Relaxed structures: P-3m1 Cs2PtC2(10-10) on P63/mmc MoSe2(0001)

2 cells of Cs2PtC2(10-10) on 6 of MoSe2(0001), with [1-210] along [1-100]; the film is strained by +1.7% and −4.5% in the plane and +0.7% along its normal. The learned potential PET-MAD placed the film on the substrate, for up to three pairs of terminations. DFT then relaxed up to 6 Å on each side of the interface, with the rest of the substrate held and the rest of the film rigid, and the same atoms of each slab alone.

The strained slab of P-3m1 Cs2PtC2(10-10) alone (20 C, 20 Cs and 10 Pt atoms), relaxed in r2SCAN+rVV10:
50
Lattice="0 5.733 0 -9.9299 0 0 0 0 35.84" pbc="T T F"
Cs -8.062 1.105 6.57
Cs -3.1 5.52 6.569
C -2.581 2.728 8.082
C -3.843 2.778 8.07
Pt -0.723 3.273 8.062
Pt -5.688 3.352 8.064
C -8.808 3.846 8.068
C -7.546 3.896 8.084
Cs -5.465 0.442 9.826
Cs -0.5 0.448 9.825
Cs -8.139 3.327 11.31
Cs -3.173 3.291 11.31
C -9.866 0.431 13.027
C -8.631 0.442 13.021
Pt -6.766 0.438 13.027
C -4.901 0.431 13.027
C -3.666 0.442 13.021
Pt -1.801 0.438 13.027
Cs -5.343 3.303 14.662
Cs -0.378 3.303 14.662
Cs -8.183 0.44 16.305
Cs -3.218 0.44 16.305
C -9.866 3.298 17.944
C -8.631 3.309 17.938
Pt -6.766 3.304 17.944
C -4.901 3.298 17.944
C -3.666 3.309 17.938
Pt -1.801 3.304 17.944
Cs -5.343 0.436 19.579
Cs -0.378 0.436 19.579
Cs -8.183 3.306 21.222
Cs -3.218 3.306 21.222
C -9.866 0.431 22.861
C -8.631 0.442 22.855
Pt -6.766 0.438 22.861
C -4.901 0.431 22.861
C -3.666 0.442 22.855
Pt -1.801 0.438 22.861
Cs -5.343 3.303 24.496
Cs -0.378 3.303 24.496
Cs -8.17 0.431 26.079
Cs -3.205 0.431 26.079
C -5.404 3.293 27.736
C -0.439 3.293 27.736
C -9.127 3.293 27.79
Pt -7.265 3.291 27.802
C -4.162 3.293 27.79
Pt -2.3 3.291 27.802
Cs -5.313 0.431 29.34
Cs -0.348 0.431 29.34
